Computed properties of CaIrRuSn2 (I-4m2)

CaIrRuSn2 was built from CaCoRuGe2 (I-4m2; itself a constructed crystal) by replacing Co by Ir, then replacing Ge by Sn.

Structure relaxed by r2SCAN in our DFT code. Relaxed separately: the hybrid HSE06 (our DFT code), PBEsol (our DFT code) and the hybrid HISS+SOC (our DFT code).

Computing times, on virtual CPUs of a shared AMD EPYC server
Method | k-points | One run
r2SCAN (our DFT code) | 9×9×9 | 70 s on 1 CPU
r2SCAN (GPAW) | 9×9×9 | not given
PBEsol (our DFT code) | 9×9×9 | 48 s on 1 CPU
revTPSS (VASP) | 9×9×9 | not given
HISS+SOC (our DFT code) | 7×7×7 | 2.5 min on 16 CPUs
HSE06 (our DFT code) | 7×7×7 | 60 s on 4 CPUs
RPA@r2SCAN (VASP) | n/a | not given
PBEsol+DMFT (w2dynamics) | 10×10×10 | not given
One run is the wall time to compute the 5-atom cell from scratch, at fixed geometry with those k-points, plus any analysis of its bands, orbitals and charges, which differs between methods. The RPA's time for a cell covers about twenty starts of its program, on the primitive cell and several k-meshes, which count as one run. DMFT's k-points and times are for primitive cells, which can have fewer atoms, and one run covers its bands and all the iterations of its loop.

HSE06 tends to make a metal's bands too wide and its moments too large, so a GGA is often nearer to measurement. HISS+SOC tends to make a metal's bands too wide and its moments too large, so a GGA is often nearer to measurement. HISS is a doubly range-separated hybrid on PBE, with exact exchange only at middle range. The density of states is a broadened average over interpolated bands, and can be 20% or more from the value at the Fermi level itself.

Property | r2SCAN | HSE06 | PBEsol | HISS+SOC
Formation energy (eV/atom) | −0.349 | −0.389 | −0.284 | n/a
Volume per atom (Å³) | 21.82 | 21.69 | 21.40 | 21.51
Bulk modulus (GPa) | n/a | 102 | 102 | n/a
Density of states at E_F (states/eV per atom) | 0.51 | 0.39 | 0.56 | 0.36
Shear modulus (GPa) | n/a | 37 | 30 | n/a
Debye temperature from elasticity (K) | n/a | 248 | 224 | n/a
Highest phonon at Γ (cm⁻¹) | 241 | 246 | 241 | 252

It has no band gap in r2SCAN. It has none in HISS+SOC or HSE06 either. Dynamical mean-field theory (PBEsol+DMFT in w2dynamics; U = 4.7 eV and J = 0.62 eV on Ru d) describes the paramagnet at 600 K. Such results depend on U and J. The paramagnet is a Fermi liquid. It has a mass enhancement of 1.1 and no large unscreened d moment.

At 0 K, r2SCAN finds no imaginary vibration at the zone centre. The RPA's numerical error is about 5 meV per atom in a crystal with a clear gap and 15 in one without, or at times three times that, so it doesn't resolve smaller differences. In RPA@r2SCAN (VASP), at the r2SCAN geometry, this crystal's formation energy from the elements is −0.321 eV/atom.

data_CaIrRuSn2
_symmetry_space_group_name_H-M 'I-4m2'
_symmetry_Int_Tables_number 119
_cell_length_a 4.453
_cell_length_b 4.453
_cell_length_c 11
_cell_angle_alpha 90
_cell_angle_beta 90
_cell_angle_gamma 90
loop_
_atom_site_label
_atom_site_fract_x
_atom_site_fract_y
_atom_site_fract_z
Ca1 0 0 0
Ir1 0 0.5 0.25
Sn1 0 0 0.3695
Ru1 0.5 0 0.25